Relaxed surfaces of Te3Y4As2 (P-3m1)

Miller indices refer to the conventional cell with roughly a = 4.2 Å, c = 17.2 Å. A slab's termination, or an adsorbate's site, needn't be the most stable one. Unless it was free, the lattice is the bulk crystal's, which may come from another functional.

A (0001) slab (2 As, 3 Te and 4 Y atoms), relaxed in r2SCAN+rVV10:
9
Lattice="4.2426 0 0 -2.1213 3.6742 0 0 0 29.1988" pbc="T T F"
Te 2.121 1.225 7.649
Y 0 0 9.294
As 0 2.449 11.151
Y 2.121 1.225 12.57
Te 0 0 14.599
Y 0 2.449 16.629
As 2.121 1.225 18.048
Y 0 0 19.905
Te 0 2.449 21.549
